Relaxed surfaces of LaBa2O3C10 (Pmmn)

Miller indices refer to the conventional cell with roughly a = 12.4 Å, b = 4.3 Å, c = 8.5 Å. A slab's termination, or an adsorbate's site, needn't be the most stable one. Unless it was free, the lattice is the bulk crystal's, which may come from another functional.

A (012) slab (16 Ba, 80 C, 8 La and 24 O atoms), relaxed in r2SCAN with the first 50 atoms held:
128
Lattice="12.1141 0 0 0 12.4364 0 0 0 27.9205" pbc="T T F"
C 10.773 0.62 11.946
C 10.765 3.109 11.939
C 10.773 5.598 11.946
C 10.735 8.082 11.909
C 10.735 10.573 11.909
La 2.778 3.109 12.028
Ba 2.851 7.316 12.101
Ba 2.851 11.338 12.101
Ba 6.031 1.098 12.255
Ba 6.031 5.12 12.255
La 6.103 9.327 12.328
C 10.26 1.864 12.447
C 10.26 4.354 12.447
C 10.223 6.838 12.41
C 10.23 9.327 12.417
C 10.223 11.816 12.41
O 3.597 1.162 12.857
O 3.597 5.056 12.857
O 3.982 9.327 13.248
C 9.199 6.838 13.421
C 9.205 9.327 13.428
C 9.199 11.816 13.421
C 9.235 1.864 13.458
C 9.235 4.354 13.458
C 8.691 8.082 13.926
C 8.691 10.573 13.926
C 8.728 0.62 13.964
C 8.721 3.109 13.956
C 8.728 5.598 13.964
O 1.83 3.109 14.136
O 2.216 7.38 14.527
O 2.216 11.274 14.527
C 7.666 8.082 14.938
C 7.666 10.573 14.938
C 7.703 0.62 14.975
C 7.696 3.109 14.968
C 7.703 5.598 14.975
La 11.823 3.109 15.056
Ba 11.895 7.316 15.13
Ba 11.895 11.338 15.13
Ba 2.961 1.098 15.283
Ba 2.961 5.12 15.283
C 7.154 6.838 15.438
La 3.034 9.327 15.357
C 7.161 9.327 15.445
C 7.154 11.816 15.438
C 7.191 1.864 15.475
C 7.191 4.354 15.475
O 0.527 1.162 15.886
O 0.527 5.056 15.886
O 7.923 3.113 7.969
O 8.115 7.484 8.101
O 8.052 11.166 8.064
C 3.013 3.693 8.464
C 3.009 5.007 8.487
Ba 8.89 0.988 8.61
Ba 8.938 5.215 8.629
La 8.802 9.349 8.931
La 5.857 3.127 9.021
Ba 5.655 7.277 9.028
Ba 5.579 11.372 9.046
C 1.834 3.156 9.109
C 1.829 5.549 9.117
C 2.014 8.077 9.239
C 2.012 0.615 9.259
C 2.076 10.568 9.317
C 1.357 1.851 9.522
C 1.146 4.352 9.537
C 1.326 6.852 9.493
C 1.401 9.324 9.613
C 1.371 11.81 9.575
O 6.707 1.106 9.758
O 6.754 5.104 9.784
O 6.936 9.336 10.121
C 0.205 1.86 10.431
C 0.107 4.353 10.442
C 0.172 6.842 10.396
C 0.189 9.328 10.432
C 0.169 11.812 10.409
C 11.785 0.616 10.919
C 11.756 3.093 10.933
C 11.748 5.612 10.923
C 11.765 8.086 10.899
C 11.756 10.571 10.902
O 5.003 3.108 11.191
O 5.328 7.378 11.539
O 5.337 11.279 11.56
O 0.824 9.335 16.225
C 6.135 1.869 16.486
C 6.195 4.34 16.482
C 6.239 6.843 16.494
C 6.2 9.331 16.476
C 6.147 11.811 16.456
C 5.631 0.614 16.975
C 5.59 3.123 16.984
C 5.79 5.597 17.021
C 5.76 8.084 17
C 5.668 10.562 16.964
O 10.69 3.108 17.121
O 10.852 7.359 17.47
O 10.88 11.306 17.492
C 4.554 0.594 17.925
C 4.469 3.165 17.931
C 4.592 10.523 17.909
C 4.804 5.617 17.985
C 4.737 8.068 17.967
La 8.747 3.158 18.246
Ba 11.775 1.05 18.324
C 4.06 9.259 18.336
C 3.995 11.744 18.338
C 3.989 1.886 18.368
C 3.94 4.517 18.35
Ba 11.931 5.229 18.376
C 4.246 6.833 18.39
La 11.791 9.294 18.383
Ba 8.673 11.36 18.644
Ba 8.691 7.249 18.702
C 2.728 5.08 18.857
C 2.94 6.604 18.916
C 2.777 9.111 18.974
O 9.339 1.258 19.093
C 2.124 7.761 19.101
C 2.915 1.577 19.232
O 9.428 4.95 19.194
C 2.781 11.559 19.151
O 9.714 9.321 19.4
C 2.112 10.33 19.351
C 2.437 0.466 19.525
